Relaxed point defects in CuAlTeSe (I212121)

Each is one defect in a periodic cell, named by the atoms that it adds and removes. Nearby atoms may have rearranged, and its site needn't be the most stable one. Unless it was free, the lattice is the bulk crystal's, which may come from another functional.

Se in place of one Cu atom (Al12Cu11Se13Te12, charge +3), loosely relaxed in r2SCAN:
48
Lattice="-2.9156 -8.7509 -5.7488 2.9156 -8.7509 5.7488 -11.6622 0 0" pbc="T T T"
Cu -8.73 -10.199 -4.477
Cu -3.021 -10.203 -4.516
Al -11.609 -7.168 -4.487
Al -5.881 -7.242 -4.416
Te -13.077 -8.876 -2.973
Te -10.126 -11.67 -2.914
Te -4.333 -11.67 -2.894
Te -7.403 -8.733 -2.888
Te -10.103 -5.801 -2.871
Te -4.382 -5.778 -2.939
Cu -8.772 -13.17 -1.351
Al -5.981 -10.316 -1.402
Al -11.558 -4.207 -1.401
Cu -2.944 -13.13 -1.329
Al -11.61 -10.28 -1.274
Cu -8.769 -7.285 -1.291
Al -5.869 -4.396 -1.337
Se -2.539 -7.676 -0.922
Se -7.267 -17.435 -0.003
Se -1.515 -17.446 -0.021
Se -10.229 -14.58 -0.003
Se -4.402 -14.583 -0.028
Se -7.357 -11.709 0
Se -1.49 -11.657 -0.017
Se -10.194 -8.792 0.002
Se -7.326 -5.805 0.003
Se -4.403 -2.937 -0.042
Se -10.16 -2.837 0.015
Se -4.586 -8.982 0.098
Se -1.161 -5.589 0.134
Cu -5.813 -13.102 1.287
Cu -0.033 -13.091 1.309
Al -8.754 -10.211 1.331
Cu -5.875 -7.318 1.293
Al -8.758 -4.353 1.319
Al -2.937 -4.324 1.294
Al -2.904 -10.25 1.357
Cu 0.089 -7.306 1.37
Te -4.44 -5.835 2.8
Te -4.45 -11.661 2.891
Te 1.362 -11.641 2.871
Te -7.232 -8.756 2.873
Te -1.406 -8.735 2.856
Te 1.423 -5.814 2.912
Cu -5.803 -10.152 4.439
Cu -0.046 -10.186 4.436
Al -8.749 -7.288 4.447
Al -2.922 -7.24 4.378

Se in place of one Cu atom (Al12Cu11Se13Te12, charge +1), loosely relaxed in r2SCAN:
48
Lattice="-2.9156 -8.7509 -5.7488 2.9156 -8.7509 5.7488 -11.6622 0 0" pbc="T T T"
Cu -8.752 -10.183 -4.503
Cu -2.998 -10.176 -4.484
Al -5.856 -7.235 -4.453
Al -11.649 -7.143 -4.447
Te -10.123 -11.65 -2.914
Te -4.34 -11.662 -2.893
Te -13.109 -8.87 -2.913
Te -7.392 -8.718 -2.931
Te -4.339 -5.856 -2.922
Te -10.131 -5.782 -2.863
Cu -8.77 -13.162 -1.368
Al -5.994 -10.302 -1.447
Al -5.822 -4.41 -1.392
Al -11.581 -4.215 -1.381
Cu -2.944 -13.116 -1.325
Al -11.605 -10.297 -1.265
Cu -8.765 -7.291 -1.313
Se -2.483 -7.839 -0.755
Se -7.334 -17.405 0.015
Se -1.488 -17.432 -0.035
Se -10.235 -14.582 -0.018
Se -4.41 -14.587 -0.034
Se -7.356 -11.687 -0.021
Se -1.483 -11.654 -0.008
Se -10.202 -8.789 -0.005
Se -7.326 -5.778 -0.036
Se -4.4 -2.953 -0.041
Se -10.163 -2.827 0.009
Se -4.624 -8.983 0.105
Se -1.164 -5.59 0.147
Cu -5.817 -13.086 1.295
Cu -0.039 -13.116 1.314
Al -8.759 -10.218 1.316
Al -2.892 -10.222 1.348
Cu -5.926 -7.276 1.28
Al -8.742 -4.344 1.313
Al -2.929 -4.339 1.278
Cu 0.117 -7.332 1.407
Te -4.438 -5.843 2.788
Te -4.425 -11.66 2.888
Te 1.37 -11.64 2.857
Te -7.244 -8.759 2.863
Te -1.421 -8.726 2.896
Te 1.444 -5.784 2.901
Cu -5.79 -10.153 4.422
Cu -0.024 -10.199 4.442
Al -8.744 -7.283 4.406
Al -2.949 -7.259 4.403

Se in place of one Al atom (Al11Cu12Se13Te12, charge +1), loosely relaxed in r2SCAN:
48
Lattice="-2.9156 -8.7509 -5.7488 2.9156 -8.7509 5.7488 -11.6622 0 0" pbc="T T T"
Cu -8.791 -10.223 -4.438
Cu -2.947 -10.192 -4.434
Al -11.697 -7.34 -4.398
Al -5.8 -7.233 -4.407
Te -10.132 -11.705 -2.859
Te -4.319 -11.673 -2.868
Te -7.36 -8.727 -2.926
Te -10.142 -5.832 -2.931
Te -4.273 -5.824 -2.85
Te -1.542 -8.77 -2.844
Al -5.872 -10.209 -1.374
Al -11.668 -4.418 -1.354
Cu -8.735 -13.162 -1.298
Cu -2.795 -13.032 -1.314
Al -11.639 -10.194 -1.338
Cu -8.737 -7.263 -1.34
Cu -2.943 -7.314 -1.274
Al -5.808 -4.367 -1.341
Se -1.474 -17.453 0.002
Se -10.203 -14.65 0.005
Se -7.3 -11.627 -0.008
Se -1.391 -11.598 0.04
Se -10.183 -8.765 -0.023
Se -4.405 -8.808 -0.02
Se -7.278 -5.795 -0.024
Se -1.459 -5.833 -0.013
Se -10.274 -3.016 0.038
Se -4.368 -2.947 0.017
Se -4.17 -14.362 0.086
Se -7.51 -0.214 0.089
Cu -5.789 -13.072 1.311
Cu 0.044 -13.137 1.317
Al -8.752 -10.204 1.322
Al -2.961 -10.236 1.292
Cu -5.846 -7.287 1.279
Cu 0.04 -7.279 1.281
Al -8.74 -4.394 1.323
Al -2.875 -4.368 1.304
Te -1.322 -8.791 2.784
Te -4.501 -5.816 2.809
Te 1.403 -11.658 2.881
Te -4.434 -11.635 2.913
Te -7.243 -8.755 2.859
Te 1.418 -5.83 2.878
Cu -0.01 -10.2 4.433
Al -8.749 -7.307 4.418
Se -2.89 -7.335 4.445
Cu -5.995 -10.299 4.459

Te in place of one Cu atom (Al12Cu11Se12Te13, charge +3), loosely relaxed in r2SCAN:
48
Lattice="-2.9156 -8.7509 -5.7488 2.9156 -8.7509 5.7488 -11.6622 0 0" pbc="T T T"
Cu -8.734 -10.166 -4.482
Cu -2.939 -10.187 -4.476
Al -5.893 -7.364 -4.476
Al -11.606 -7.198 -4.466
Te -4.293 -11.65 -2.857
Te -10.156 -11.621 -2.93
Te -13.099 -8.845 -2.9
Te -7.383 -8.738 -2.868
Te -10.12 -5.816 -2.87
Te -4.388 -5.744 -2.939
Cu -8.848 -13.164 -1.379
Al -6.024 -10.399 -1.424
Al -11.497 -4.147 -1.449
Cu -2.917 -13.149 -1.326
Cu -8.757 -7.274 -1.297
Al -11.597 -10.29 -1.22
Al -5.87 -4.36 -1.214
Te -2.874 -7.35 -0.862
Se -7.264 -17.418 -0.014
Se -10.228 -14.643 -0.017
Se -4.369 -14.609 -0.024
Se -7.404 -11.759 -0.014
Se -1.462 -11.7 0.011
Se -10.192 -8.77 -0.005
Se -7.311 -5.826 0.026
Se -4.366 -2.893 -0.03
Se -10.109 -2.824 0.016
Se -4.665 -9.139 0.139
Se -1.14 -5.471 0.097
Cu -5.845 -13.143 1.262
Cu 0.058 -13.127 1.307
Al -8.739 -10.206 1.305
Cu -5.837 -7.32 1.278
Cu 0.026 -7.276 1.288
Al -8.762 -4.379 1.342
Al -2.907 -4.26 1.329
Al -2.904 -10.332 1.398
Te -1.437 -8.713 2.801
Te -4.44 -5.807 2.772
Te -4.443 -11.763 2.896
Te 1.382 -11.603 2.858
Te -7.203 -8.78 2.869
Te 1.408 -5.847 2.887
Cu -5.74 -10.167 4.427
Cu -0.03 -10.135 4.402
Al -8.74 -7.325 4.393
Al -2.927 -7.236 4.374
Se 1.454 -8.725 5.731

Te in place of one Cu atom (Al12Cu11Se12Te13, charge +1), relaxed in r2SCAN:
48
Lattice="-2.9156 -8.7509 -5.7488 2.9156 -8.7509 5.7488 -11.6622 0 0" pbc="T T T"
Cu -8.763 -10.193 -4.505
Cu -3.004 -10.186 -4.496
Al -5.874 -7.238 -4.451
Al -11.622 -7.139 -4.482
Te -13.038 -8.897 -2.995
Te -10.115 -11.685 -2.926
Te -4.338 -11.628 -2.858
Te -7.408 -8.723 -2.937
Te -4.346 -5.866 -2.926
Te -10.13 -5.779 -2.867
Cu -8.76 -13.184 -1.377
Al -6.032 -10.307 -1.431
Al -5.829 -4.415 -1.394
Al -11.537 -4.159 -1.406
Cu -2.939 -13.127 -1.334
Al -11.596 -10.321 -1.288
Cu -8.771 -7.293 -1.322
Te -2.463 -7.789 -0.632
Se -7.305 -17.398 -0.002
Se -1.5 -17.432 -0.022
Se -10.236 -14.588 -0.03
Se -4.411 -14.582 -0.038
Se -7.38 -11.709 -0.014
Se -1.463 -11.682 -0.021
Se -10.202 -8.801 -0.023
Se -7.341 -5.778 -0.046
Se -4.407 -2.951 -0.046
Se -10.125 -2.796 0.003
Se -4.749 -9.038 0.188
Se -1.069 -5.431 0.227
Cu -5.818 -13.081 1.296
Cu -0.034 -13.139 1.31
Al -8.767 -10.221 1.317
Al -2.88 -10.226 1.314
Cu -5.988 -7.241 1.316
Al -8.761 -4.357 1.309
Al -2.923 -4.28 1.303
Cu 0.069 -7.375 1.369
Te 1.361 -11.646 2.848
Te -4.416 -5.846 2.764
Te -4.41 -11.657 2.872
Te -7.264 -8.769 2.88
Te -1.422 -8.753 2.92
Te 1.422 -5.816 2.885
Cu -5.754 -10.142 4.406
Al -8.761 -7.289 4.413
Al -2.936 -7.251 4.393
Cu -0.011 -10.211 4.456

Te in place of one Cu atom (Al12Cu11Se12Te13, charge +2, atomic moments summing to 0.7 μB), loosely relaxed in r2SCAN:
48
Lattice="-2.9156 -8.7509 -5.7488 2.9156 -8.7509 5.7488 -11.6622 0 0" pbc="T T T"
Cu -8.767 -10.192 -4.483
Cu -2.994 -10.181 -4.488
Al -11.623 -7.162 -4.486
Al -5.885 -7.282 -4.45
Te -13.066 -8.869 -2.954
Te -10.132 -11.698 -2.928
Te -7.403 -8.737 -2.909
Te -10.137 -5.8 -2.872
Te -4.348 -5.837 -2.929
Te -4.32 -11.616 -2.835
Al -11.515 -4.131 -1.455
Cu -8.766 -13.186 -1.373
Cu -2.913 -13.149 -1.352
Al -6.004 -10.302 -1.4
Al -11.593 -10.326 -1.28
Cu -8.766 -7.285 -1.318
Al -5.836 -4.424 -1.32
Te -2.462 -7.578 -0.695
Se -7.281 -17.4 -0.007
Se -1.488 -17.442 -0.019
Se -10.237 -14.604 -0.032
Se -4.389 -14.585 -0.033
Se -7.378 -11.708 -0.017
Se -1.483 -11.675 -0.012
Se -10.203 -8.795 -0.038
Se -7.33 -5.814 -0.014
Se -4.409 -2.918 -0.04
Se -10.127 -2.799 0.008
Se -4.641 -9.033 0.162
Se -1.094 -5.377 0.19
Cu -5.838 -13.11 1.277
Cu -0.018 -13.128 1.307
Al -8.755 -10.204 1.306
Cu -0.036 -7.376 1.277
Cu -5.933 -7.287 1.304
Al -8.774 -4.38 1.306
Al -2.937 -4.232 1.335
Al -2.932 -10.315 1.389
Te 1.36 -11.618 2.836
Te -4.419 -5.839 2.756
Te -4.45 -11.731 2.915
Te -7.237 -8.777 2.88
Te -1.439 -8.772 2.884
Te 1.392 -5.869 2.853
Cu -5.75 -10.139 4.432
Al -8.753 -7.305 4.398
Al -2.926 -7.235 4.387
Cu -0.009 -10.19 4.456

Te in place of one Al atom (Al11Cu12Se12Te13, charge +1), relaxed in r2SCAN:
48
Lattice="-2.9156 -8.7509 -5.7488 2.9156 -8.7509 5.7488 -11.6622 0 0" pbc="T T T"
Cu -8.795 -10.213 -4.442
Cu -2.945 -10.192 -4.441
Al -11.748 -7.362 -4.37
Al -5.75 -7.222 -4.38
Te -10.144 -5.852 -2.953
Te -10.146 -11.698 -2.857
Te -4.328 -11.67 -2.879
Te -7.351 -8.72 -2.944
Te -1.58 -8.776 -2.809
Te -4.247 -5.816 -2.817
Cu -2.738 -12.974 -1.369
Al -5.877 -10.214 -1.38
Cu -8.722 -7.257 -1.352
Al -11.669 -4.439 -1.365
Cu -8.753 -13.156 -1.298
Al -11.638 -10.183 -1.339
Al -5.808 -4.354 -1.344
Cu -2.955 -7.319 -1.236
Se -1.47 -17.453 -0.001
Se -10.205 -14.655 0.005
Se -7.297 -11.64 -0.019
Se -1.37 -11.591 0.046
Se -10.159 -8.764 -0.043
Se -4.424 -8.819 -0.012
Se -7.28 -5.784 -0.035
Se -1.464 -5.832 -0.01
Se -10.299 -3.041 0.04
Se -4.372 -2.923 0.004
Se -4.047 -14.279 0.126
Se -7.638 -0.29 0.13
Cu 0.063 -7.268 1.246
Cu -5.793 -13.074 1.31
Cu 0.05 -13.143 1.319
Al -8.749 -10.213 1.31
Al -2.964 -10.246 1.281
Cu -5.863 -7.289 1.265
Al -8.74 -4.39 1.319
Al -2.883 -4.353 1.287
Te -1.285 -8.82 2.725
Te -7.255 -8.753 2.847
Te -4.516 -5.792 2.786
Te 1.419 -11.669 2.877
Te -4.438 -11.627 2.917
Te 1.423 -5.836 2.866
Cu -6.067 -10.345 4.419
Cu 0.007 -10.2 4.421
Al -8.749 -7.306 4.415
Te -2.86 -7.338 4.64

Cu in place of one Se atom (Al12Cu13Se11Te12, charge -1), relaxed in r2SCAN:
48
Lattice="-2.9156 -8.7509 -5.7488 2.9156 -8.7509 5.7488 -11.6622 0 0" pbc="T T T"
Se -10.106 -8.783 -5.701
Cu -2.905 -10.108 -4.437
Al -5.868 -7.384 -4.428
Cu -8.791 -10.379 -4.334
Te -13.047 -8.579 -3.063
Te -4.365 -5.82 -2.973
Te -4.286 -11.622 -2.864
Te -7.377 -8.804 -2.852
Te -10.142 -11.858 -2.701
Te -10.02 -5.857 -2.71
Al -11.64 -10.128 -1.468
Cu -2.864 -7.266 -1.431
Al -5.85 -4.354 -1.366
Al -11.631 -4.333 -1.356
Cu -2.864 -13.174 -1.312
Al -5.776 -10.139 -1.313
Cu -8.639 -7.329 -1.185
Al -11.881 -15.712 -1.103
Cu -7.963 -13.748 -0.402
Se -1.525 -11.472 -0.107
Se -1.493 -5.75 -0.055
Se -4.372 -14.66 -0.006
Cu -10.204 -14.391 0.004
Se -10.202 -8.795 -0.005
Se -4.375 -8.64 -0.004
Se -7.25 -5.745 0.047
Se -4.371 -2.974 -0.009
Se -10.206 -2.882 -0.009
Se -7.22 -11.474 0.095
Cu -0.782 -13.741 0.396
Al -8.523 -15.718 1.095
Cu -0.101 -7.33 1.182
Cu -5.881 -13.176 1.301
Al -2.971 -10.139 1.301
Al -8.778 -4.326 1.342
Cu -5.882 -7.266 1.426
Al -2.896 -4.354 1.351
Al -8.766 -10.129 1.457
Te -10.261 -11.865 2.682
Te 1.281 -5.854 2.699
Te -4.463 -11.622 2.849
Te -1.374 -8.803 2.838
Te -4.38 -5.816 2.961
Te -7.363 -8.58 3.052
Cu 0.046 -10.382 4.308
Cu -5.841 -10.109 4.42
Al -2.878 -7.381 4.415
Se 1.36 -8.782 5.684

Cu in place of one Se atom (Al12Cu13Se11Te12, charge -3), loosely relaxed in r2SCAN:
48
Lattice="-2.9156 -8.7509 -5.7488 2.9156 -8.7509 5.7488 -11.6622 0 0" pbc="T T T"
Cu -8.795 -10.263 -4.394
Cu -2.912 -10.171 -4.367
Al -5.795 -7.378 -4.429
Te -13.024 -8.682 -3.016
Te -10.203 -5.94 -2.956
Te -7.36 -8.772 -2.855
Te -10.092 -11.799 -2.772
Te -4.285 -11.71 -2.849
Te -4.378 -5.851 -2.829
Al -11.666 -10.172 -1.422
Cu -2.784 -7.331 -1.394
Al -11.55 -4.391 -1.406
Cu -2.845 -13.233 -1.312
Al -5.77 -10.165 -1.335
Cu -8.793 -7.274 -1.305
Al -5.882 -4.408 -1.289
Cu -8.506 -13.505 -0.98
Al -11.411 -15.654 -0.519
Se -4.361 -14.679 0.016
Se -7.168 -11.595 -0.018
Se -1.564 -11.476 -0.049
Se -10.175 -8.851 -0.006
Se -4.361 -8.671 -0.021
Se -7.352 -5.792 0.042
Se -1.384 -5.786 -0.032
Se -4.366 -2.992 0.005
Se -10.189 -2.932 0.002
Se -1.492 -0.048 0
Al -8.97 -15.597 0.506
Cu -0.985 -13.77 0.493
Cu -10.301 -13.57 0.517
Al -2.966 -10.122 1.335
Cu 0.109 -7.253 1.285
Al -2.861 -4.399 1.312
Cu -5.839 -13.173 1.36
Al -8.661 -10.226 1.359
Cu -5.925 -7.348 1.355
Al -8.812 -4.377 1.403
Te -10.243 -11.852 2.707
Te -1.315 -8.775 2.835
Te -4.364 -5.897 2.842
Te -4.418 -11.667 2.868
Te -7.348 -8.721 2.961
Te -10.13 -5.943 2.952
Cu 0.062 -10.341 4.367
Cu -5.815 -10.154 4.383
Al -2.856 -7.374 4.4
Se -4.333 -8.703 5.713

Cu in place of one Se atom (Al12Cu13Se11Te12, charge -2, atomic moments summing to 0.5 μB), relaxed in r2SCAN:
48
Lattice="-2.9156 -8.7509 -5.7488 2.9156 -8.7509 5.7488 -11.6622 0 0" pbc="T T T"
Se -10.144 -8.791 -5.707
Al -5.625 -7.147 -4.641
Cu -2.889 -10.154 -4.407
Cu -8.75 -10.263 -4.279
Te -7.226 -8.654 -2.967
Te -13.054 -8.584 -3.049
Te -4.275 -11.645 -2.83
Te -4.306 -5.782 -2.796
Te -10.132 -11.813 -2.732
Te -10.045 -5.869 -2.687
Al -11.646 -10.135 -1.451
Al -5.79 -10.095 -1.369
Cu -2.823 -7.31 -1.352
Cu -2.866 -13.234 -1.282
Al -11.634 -4.326 -1.349
Al -5.841 -4.345 -1.304
Cu -8.585 -7.35 -1.238
Al -11.911 -15.748 -1.04
Cu -8.03 -13.758 -0.422
Se -1.49 -11.512 -0.078
Se -1.513 -0.15 -0.092
Se -4.485 -14.625 -0.02
Se -7.246 -11.455 0.019
Se -10.179 -8.79 -0.027
Se -4.366 -8.679 0.012
Se -1.474 -5.728 -0.017
Se -10.192 -2.884 -0.012
Se -4.375 -2.926 0.029
Cu -10.305 -14.359 0.099
Se -7.261 -5.746 0.057
Cu -1.022 -13.948 0.426
Al -8.533 -15.678 1.065
Cu -0.068 -7.335 1.191
Cu -5.997 -13.158 1.288
Al -2.95 -10.177 1.302
Al -8.775 -4.331 1.345
Al -8.746 -10.136 1.431
Cu -5.883 -7.287 1.407
Al -2.904 -4.335 1.363
Te -10.249 -11.884 2.643
Te 1.321 -5.865 2.709
Te -4.455 -11.662 2.839
Te -1.385 -8.795 2.847
Te -4.413 -5.811 2.934
Te -7.363 -8.599 3.029
Cu 0.046 -10.417 4.278
Cu -5.832 -10.133 4.385
Al -2.934 -7.373 4.416

Cu in place of one Te atom (Al12Cu13Se12Te11, charge -1), relaxed in r2SCAN:
48
Lattice="-2.9156 -8.7509 -5.7488 2.9156 -8.7509 5.7488 -11.6622 0 0" pbc="T T T"
Cu -13.777 -9.456 -5.085
Al -12.059 -7.644 -4.62
Cu -8.798 -10.216 -4.403
Al -5.798 -7.275 -4.402
Te -10.394 -6.064 -2.991
Te -4.168 -11.447 -2.941
Cu -1.582 -8.804 -2.891
Te -7.349 -8.739 -2.871
Te -10.414 -11.426 -2.816
Te -4.197 -6.041 -2.762
Cu -8.862 -12.918 -1.399
Al -11.659 -4.446 -1.412
Cu -2.945 -13.045 -1.342
Al -5.794 -10.196 -1.335
Cu -8.785 -7.223 -1.344
Al -5.753 -4.47 -1.322
Al -12.05 -9.88 -1.122
Cu -2.087 -8.081 -0.695
Se -10.221 -14.544 -0.114
Se -10.23 -3.004 -0.056
Se -4.354 -14.605 -0.002
Se -7.261 -11.634 0.002
Se -10.153 -8.777 0.021
Se -7.298 -5.792 0.031
Se -1.491 -5.749 -0.011
Se -4.391 -2.929 0.016
Se -1.481 -11.72 0.131
Se -4.359 -8.819 0.097
Cu -0.085 -7.353 1.225
Al -8.729 -10.21 1.323
Cu -5.932 -13.27 1.366
Cu -0.012 -13.244 1.389
Al -2.985 -10.333 1.401
Cu -5.786 -7.219 1.358
Al -8.748 -4.316 1.351
Al -2.831 -4.241 1.368
Te 1.332 -5.812 2.806
Te -4.482 -11.814 2.935
Te 1.403 -11.667 2.861
Te -1.472 -8.758 2.86
Te -7.232 -8.721 2.873
Te -4.411 -5.679 2.892
Cu -0.029 -10.204 4.413
Al -8.786 -7.206 4.361
Al -2.937 -7.232 4.413
Cu -5.866 -10.198 4.46
Se -4.338 -8.716 5.685
Se 1.457 -8.673 5.674

Cu in place of one Te atom (Al12Cu13Se12Te11, charge -3), relaxed in r2SCAN:
48
Lattice="-2.9156 -8.7509 -5.7488 2.9156 -8.7509 5.7488 -11.6622 0 0" pbc="T T T"
Se -4.438 -8.723 -5.704
Cu -13.65 -9.367 -5.311
Al -12.075 -7.666 -4.687
Cu -8.796 -10.232 -4.457
Al -5.828 -7.268 -4.376
Cu -1.577 -8.847 -2.96
Te -10.351 -6.042 -3.007
Te -4.205 -11.556 -2.904
Te -10.396 -11.441 -2.861
Te -7.374 -8.77 -2.887
Te -4.208 -6.049 -2.744
Cu -8.844 -12.931 -1.469
Cu -2.905 -13.17 -1.374
Cu -8.796 -7.253 -1.367
Al -11.632 -4.491 -1.382
Al -5.786 -4.4 -1.428
Al -5.851 -10.242 -1.338
Al -12.167 -9.905 -1.082
Cu -2.13 -8.245 -0.632
Se -10.151 -14.483 -0.101
Se -7.317 -5.745 -0.062
Se -10.204 -3.031 -0.064
Se -4.366 -14.583 0.037
Se -7.297 -11.696 -0.02
Se -10.173 -8.822 -0.027
Se -4.539 -8.79 0.048
Se -1.45 -5.848 0.01
Se -4.383 -2.998 0.025
Se -1.416 -11.881 0.081
Al -2.672 -10.044 1.055
Al -8.755 -10.245 1.271
Cu 0.024 -7.368 1.316
Cu -5.89 -7.171 1.284
Cu 0.021 -13.282 1.423
Cu -5.873 -13.173 1.448
Al -8.738 -4.354 1.367
Al -2.824 -4.34 1.357
Te -4.317 -11.624 2.789
Te -7.226 -8.762 2.766
Te 1.424 -11.692 2.892
Te -10.17 -5.918 2.901
Te -4.408 -5.765 2.879
Te -1.377 -8.748 2.965
Cu -5.865 -10.201 4.387
Al -2.885 -7.262 4.442
Cu 0.004 -10.266 4.492
Al -8.598 -7.408 4.564
Se -4.322 -8.724 5.65

Cu in place of one Te atom (Al12Cu13Se12Te11, charge -2, atomic moments summing to 0.4 μB), relaxed in r2SCAN:
48
Lattice="-2.9156 -8.7509 -5.7488 2.9156 -8.7509 5.7488 -11.6622 0 0" pbc="T T T"
Cu -13.689 -9.411 -5.201
Al -12.064 -7.673 -4.656
Cu -8.789 -10.231 -4.443
Al -5.797 -7.279 -4.4
Te -10.363 -6.069 -3.009
Te -4.168 -11.501 -2.94
Te -7.35 -8.764 -2.889
Cu -1.593 -8.809 -2.911
Te -10.393 -11.444 -2.84
Te -4.187 -6.058 -2.759
Cu -2.92 -13.109 -1.372
Cu -8.836 -12.941 -1.438
Al -5.808 -10.233 -1.351
Cu -8.772 -7.245 -1.363
Al -11.637 -4.484 -1.406
Al -5.755 -4.451 -1.379
Al -12.089 -9.904 -1.118
Cu -2.104 -8.224 -0.631
Se -10.182 -14.529 -0.121
Se -10.217 -3.032 -0.06
Se -4.343 -14.596 0.011
Se -7.26 -11.676 -0.017
Se -10.137 -8.815 -0.019
Se -7.287 -5.784 -0.014
Se -1.472 -5.807 -0.018
Se -4.376 -2.971 0.012
Se -1.446 -11.809 0.1
Se -4.421 -8.824 0.07
Cu -0.035 -7.383 1.231
Al -8.727 -10.242 1.291
Al -2.858 -10.245 1.274
Cu -5.809 -7.21 1.328
Al -8.73 -4.341 1.345
Cu 0.008 -13.276 1.391
Cu -5.897 -13.237 1.4
Al -2.81 -4.295 1.351
Te -7.218 -8.749 2.816
Te 1.402 -5.869 2.822
Te -4.406 -11.725 2.872
Te 1.422 -11.693 2.867
Te -1.412 -8.762 2.892
Te -4.387 -5.728 2.881
Cu -5.884 -10.193 4.446
Cu 0.001 -10.238 4.44
Al -8.705 -7.287 4.421
Al -2.891 -7.256 4.425
Se -4.316 -8.723 5.66
Se 1.45 -8.696 5.712

Cu in place of one Al atom (Al11Cu13Se12Te12, charge -2), loosely relaxed in r2SCAN:
48
Lattice="-2.9156 -8.7509 -5.7488 2.9156 -8.7509 5.7488 -11.6622 0 0" pbc="T T T"
Cu -8.779 -10.201 -4.451
Al -11.631 -7.386 -4.455
Al -5.866 -7.216 -4.461
Cu -2.925 -10.195 -4.434
Te -10.156 -11.682 -2.867
Te -4.323 -11.688 -2.889
Te -7.321 -8.755 -2.895
Te -10.163 -5.84 -2.91
Te -4.322 -5.831 -2.853
Te -1.53 -8.745 -2.843
Cu -8.729 -13.16 -1.353
Cu -2.925 -13.145 -1.279
Al -11.669 -10.221 -1.332
Al -5.816 -10.217 -1.343
Cu -8.741 -7.285 -1.349
Cu -2.943 -7.288 -1.272
Al -11.674 -4.409 -1.343
Al -5.836 -4.34 -1.333
Se -7.296 -17.493 0
Se -1.467 -17.449 -0.003
Se -10.195 -14.659 0.002
Se -4.366 -14.607 -0.012
Se -7.274 -11.646 -0.007
Se -1.442 -11.649 -0.004
Se -10.181 -8.801 -0.028
Se -4.376 -8.82 0.019
Se -7.299 -5.786 -0.022
Se -1.464 -5.795 0.01
Se -10.23 -2.976 -0.002
Se -4.37 -2.928 -0.014
Cu -5.755 -13.129 1.314
Cu 0.019 -13.141 1.314
Al -8.73 -10.22 1.313
Cu -0.014 -7.337 1.311
Cu -5.803 -7.245 1.312
Al -8.752 -4.38 1.329
Al -2.841 -10.185 1.375
Al -2.993 -4.408 1.359
Te 1.411 -11.662 2.872
Te -4.429 -11.628 2.891
Te -7.231 -8.749 2.855
Te -1.446 -8.703 2.886
Te -4.39 -5.874 2.897
Te 1.396 -5.842 2.86
Cu -0.028 -10.166 4.38
Al -8.749 -7.299 4.408
Cu -5.848 -10.178 4.494
Cu -2.925 -7.29 4.455

Cu in place of one Al atom (Al11Cu13Se12Te12, charge -1, atomic moments summing to 0.8 μB), loosely relaxed in r2SCAN:
48
Lattice="-2.9156 -8.7509 -5.7488 2.9156 -8.7509 5.7488 -11.6622 0 0" pbc="T T T"
Cu -8.785 -10.206 -4.44
Cu -2.931 -10.2 -4.436
Al -11.621 -7.384 -4.447
Al -5.862 -7.231 -4.438
Te -10.133 -11.705 -2.862
Te -4.32 -11.681 -2.876
Te -1.52 -8.759 -2.855
Te -7.344 -8.75 -2.887
Te -10.164 -5.823 -2.912
Te -4.308 -5.838 -2.86
Cu -8.719 -13.192 -1.344
Cu -2.914 -13.131 -1.265
Al -11.659 -10.221 -1.334
Al -5.833 -10.214 -1.345
Cu -8.757 -7.273 -1.345
Cu -2.926 -7.295 -1.286
Al -11.681 -4.39 -1.337
Al -5.827 -4.353 -1.338
Se -1.475 -17.452 -0.001
Se -10.187 -14.669 0.002
Se -4.347 -14.607 -0.009
Se -7.286 -11.656 -0.009
Se -1.437 -11.631 0.012
Se -10.191 -8.789 -0.02
Se -4.383 -8.806 0.001
Se -7.297 -5.788 -0.023
Se -1.463 -5.797 0.006
Se -10.228 -2.968 -0.001
Se -4.374 -2.931 -0.004
Cu 0.024 -13.15 1.298
Cu -5.759 -13.133 1.302
Al -8.735 -10.21 1.32
Cu -5.814 -7.258 1.301
Cu 0 -7.324 1.306
Al -8.752 -4.381 1.323
Al -2.879 -10.181 1.361
Al -2.969 -4.395 1.356
Te 1.383 -11.651 2.866
Te -4.43 -11.638 2.887
Te -7.229 -8.752 2.861
Te -1.448 -8.67 2.878
Te -4.379 -5.911 2.879
Te 1.396 -5.832 2.872
Cu -0.052 -10.158 4.383
Al -8.754 -7.305 4.407
Cu -5.844 -10.185 4.489
Cu -2.918 -7.274 4.476
Se -4.37 -8.753 5.745

Al in place of one Se atom (Al13Cu12Se11Te12, charge -1), loosely relaxed in r2SCAN:
48
Lattice="-2.9156 -8.7509 -5.7488 2.9156 -8.7509 5.7488 -11.6622 0 0" pbc="T T T"
Al -11.618 -7.29 -4.573
Cu -8.644 -10.231 -4.453
Cu -2.905 -10.229 -4.433
Al -5.816 -7.34 -4.44
Te -4.229 -5.793 -3.039
Te -4.327 -11.689 -2.875
Te -10.161 -11.634 -2.935
Te -1.483 -8.747 -2.92
Te -7.33 -8.745 -2.842
Te -10.127 -5.906 -2.809
Cu -2.923 -13.211 -1.375
Al -11.691 -10.213 -1.365
Cu -2.919 -7.269 -1.394
Al -5.79 -4.424 -1.397
Al -5.782 -10.169 -1.321
Al -11.656 -4.423 -1.331
Cu -8.757 -12.866 -1.209
Cu -8.73 -7.307 -1.233
Se -1.564 -11.585 -0.063
Se -4.372 -14.673 -0.008
Al -10.202 -14.389 -0.004
Se -10.205 -8.852 -0.005
Se -4.371 -8.692 -0.005
Se -7.231 -5.811 -0.005
Se -1.514 -5.81 -0.007
Se -10.203 -2.987 -0.008
Se -4.372 -3.029 -0.007
Se -7.202 -0.083 -0.017
Se -1.544 -0.082 0.006
Se -7.182 -11.584 0.052
Cu 0.008 -12.868 1.203
Cu -0.015 -7.305 1.226
Al -2.964 -10.17 1.311
Al -8.749 -4.42 1.317
Cu -5.821 -13.21 1.36
Al -8.716 -10.211 1.353
Cu -5.824 -7.268 1.383
Al -2.956 -4.423 1.384
Te -1.417 -8.744 2.831
Te 1.387 -5.906 2.796
Te -4.421 -11.692 2.863
Te 1.419 -11.635 2.922
Te -7.265 -8.742 2.906
Te -4.516 -5.79 3.026
Cu -5.84 -10.225 4.416
Cu -0.097 -10.232 4.439
Al -2.933 -7.34 4.428
Al -8.789 -7.288 4.565
